Relaxed point defects in BeO (P63mc)

Each is one defect in a periodic cell, named by the atoms that it adds and removes. Nearby atoms may have rearranged, and its site needn't be the most stable one. Unless it was free, the lattice is the bulk crystal's, which may come from another functional.

One O vacancy (Be64O63), relaxed in r2SCAN:
127
Lattice="-5.381 0 -8.7397 5.381 0 -8.7397 0 -9.3202 21.8493" pbc="T T T"
O 0 -1.554 -13.644
Be -1.344 -0.775 -13.114
Be 1.344 -0.775 -13.114
O -1.345 -0.775 -11.462
O 1.345 -0.775 -11.462
Be 0 -1.552 -10.927
O -2.692 -1.551 -9.273
O 0 -1.551 -9.275
O 2.692 -1.551 -9.273
Be 0 -3.105 -8.74
Be -4.039 -0.773 -8.737
Be -1.346 -0.774 -8.741
Be 1.346 -0.774 -8.741
Be 4.039 -0.773 -8.737
O 0 -3.105 -7.09
O -4.041 -0.767 -7.089
O -1.346 -0.775 -7.09
O 1.346 -0.775 -7.09
O 4.041 -0.767 -7.089
Be 0 -1.551 -6.555
Be -2.692 -1.547 -6.554
Be 2.692 -1.547 -6.554
O -1.345 -3.883 -4.905
O 1.345 -3.883 -4.905
O -2.691 -1.552 -4.904
O 0 -1.552 -4.904
O 2.691 -1.552 -4.904
Be -2.691 -3.107 -4.37
Be 0 -3.106 -4.37
Be 2.691 -3.107 -4.37
Be -1.346 -0.775 -4.369
Be 1.346 -0.775 -4.369
O -2.692 -3.108 -2.719
O 0 -3.107 -2.719
O 2.692 -3.108 -2.719
O -1.345 -0.775 -2.717
O 1.345 -0.775 -2.717
Be 0 -6.213 -2.185
Be -1.346 -3.884 -2.185
Be 1.346 -3.884 -2.185
Be -2.691 -1.553 -2.185
Be 0 -1.553 -2.184
Be 2.691 -1.553 -2.185
O 0 -6.213 -0.534
O -4.036 -3.883 -0.535
O -1.345 -3.883 -0.534
O 1.345 -3.883 -0.534
O 4.036 -3.883 -0.535
O 0 -1.553 -0.534
Be -1.345 -5.436 0.001
Be 1.345 -5.436 0.001
Be -2.69 -3.105 0
Be 0 -3.106 0.001
Be 2.69 -3.105 0
O 0 -7.766 1.65
O -1.344 -5.437 1.653
O 1.344 -5.437 1.653
O -2.689 -3.103 1.651
O 0 -3.104 1.652
O 2.689 -3.103 1.651
Be -2.691 -6.213 2.184
Be 0 -6.217 2.188
Be 2.691 -6.213 2.184
Be -4.035 -3.882 2.184
Be -1.345 -3.882 2.186
Be 1.345 -3.882 2.186
Be 4.035 -3.882 2.184
Be 0 -1.548 2.185
O -2.691 -6.213 3.834
O 0 -6.221 3.846
O 2.691 -6.213 3.834
O -1.345 -3.886 3.837
O 1.345 -3.886 3.837
Be 0 -7.766 4.409
Be -4.036 -5.436 4.369
Be -1.345 -5.441 4.373
Be 1.345 -5.441 4.373
Be 4.036 -5.436 4.369
Be 0 -3.108 4.37
O -2.681 -7.765 6.02
O 2.681 -7.765 6.02
O -4.034 -5.437 6.02
O -1.341 -5.445 6.021
O 1.341 -5.445 6.021
O 4.034 -5.437 6.02
O 0 -3.107 6.021
Be -1.312 -8.523 6.538
Be 1.312 -8.523 6.538
Be 0 -6.252 6.538
Be -2.687 -6.215 6.555
Be 2.687 -6.215 6.555
Be -1.342 -3.886 6.556
Be 1.342 -3.886 6.556
O -1.343 -8.541 8.195
O 1.343 -8.541 8.195
O -2.692 -6.212 8.205
O 0 -6.215 8.194
O 2.692 -6.212 8.205
Be -2.69 -7.766 8.736
Be 0 -7.766 8.722
Be 2.69 -7.766 8.736
Be -1.345 -5.437 8.735
Be 1.345 -5.437 8.735
O -2.691 -7.767 10.389
O 0 -7.766 10.384
O 2.691 -7.767 10.389
O -1.345 -5.436 10.387
O 1.345 -5.436 10.387
Be -4.039 -8.541 10.927
Be -1.344 -8.541 10.922
Be 1.344 -8.541 10.922
Be 4.039 -8.541 10.927
Be 0 -6.214 10.921
O -4.042 -8.539 12.585
O -1.347 -8.541 12.575
O 1.347 -8.541 12.575
O 4.042 -8.539 12.585
O 0 -6.213 12.573
Be -2.693 -7.764 13.111
Be 0 -7.766 13.109
Be 2.693 -7.764 13.111
O 0 -7.767 14.76
Be -1.349 -8.544 15.295
Be 1.349 -8.544 15.295
O -1.346 -8.543 16.944
O 1.346 -8.543 16.944
Be 0 -7.766 17.479
